Relaxed point defects in HgMoO4 (C2/c)

Each is one defect in a periodic cell, named by the atoms that it adds and removes. Nearby atoms may have rearranged, and its site needn't be the most stable one. Unless it was free, the lattice is the bulk crystal's, which may come from another functional.

One O vacancy (Hg12Mo12O47), relaxed in r2SCAN:
71
Lattice="3.8405 0 -9.534 5.6393 9.2035 0.0342 0 -18.4071 0" pbc="T T T"
Hg 6.713 -10.627 -9.51
O 4.916 -11.655 -9.38
O 8.343 -6.909 -9.406
O 4.887 -5.56 -9.354
O 8.155 -0.827 -9.37
Hg 6.063 1.292 -9.362
O 8.099 5.276 -9.386
Mo 3.385 -11.077 -8.358
Mo 3.352 -17.183 -8.283
Mo 8.957 4.213 -8.332
O 4.222 -10.019 -7.282
O 7.467 -8.614 -7.346
O 4.179 -3.914 -7.327
O 7.495 -2.517 -7.301
O 4.21 -16.154 -7.21
Hg 5.666 -7.652 -7.173
O 7.467 3.607 -7.249
Hg 5.729 -1.534 -7.133
Hg 5.708 4.604 -7.113
O 3.938 -12.81 -6.983
O 3.917 -6.66 -6.956
O 7.215 -5.31 -7.01
O 3.957 -0.525 -6.999
O 7.224 7.021 -7.04
O 7.217 0.801 -6.936
Mo 2.435 -1.167 -5.972
Mo 2.412 -7.317 -5.937
Mo 8.045 -4.24 -5.944
O 6.526 -9.76 -4.957
O 3.244 -14.499 -4.909
O 3.303 -8.356 -4.883
O 6.518 -3.613 -4.934
O 3.249 -2.247 -4.92
O 6.543 2.481 -4.86
Hg 4.748 -10.747 -4.818
Hg 4.748 -4.606 -4.758
Hg 4.772 1.504 -4.689
O 2.977 -11.724 -4.61
O 6.215 -6.983 -4.614
O 2.978 -5.583 -4.555
O 6.259 -0.841 -4.582
O 2.964 0.556 -4.636
O 6.202 5.227 -4.553
Mo 1.477 -11.107 -3.566
Mo 7.078 -8.043 -3.569
Mo 1.455 -4.999 -3.518
O 2.283 -16.216 -2.524
O 2.343 -10.069 -2.493
O 5.544 -8.667 -2.523
O 2.276 -3.886 -2.49
O 5.575 -2.505 -2.519
O 5.54 3.575 -2.477
Hg 3.742 -7.667 -2.375
Hg 3.807 -1.51 -2.362
Hg 3.757 4.543 -2.356
O 1.98 -0.594 -2.312
O 2.005 -12.831 -2.247
O 1.982 -6.672 -2.181
O 5.291 -5.304 -2.206
O 5.263 0.795 -2.217
O 5.237 6.888 -2.237
Mo 6.092 8.012 -1.276
Mo 0.485 -13.419 -1.2
Mo 6.019 1.884 -1.103
O 1.359 -2.109 -0.169
O 1.354 -14.427 -0.116
O 4.761 -9.644 -0.123
O 1.356 -8.343 -0.114
O 4.602 -3.592 -0.147
O 4.583 2.445 -0.094
Hg 2.809 -4.566 0.013
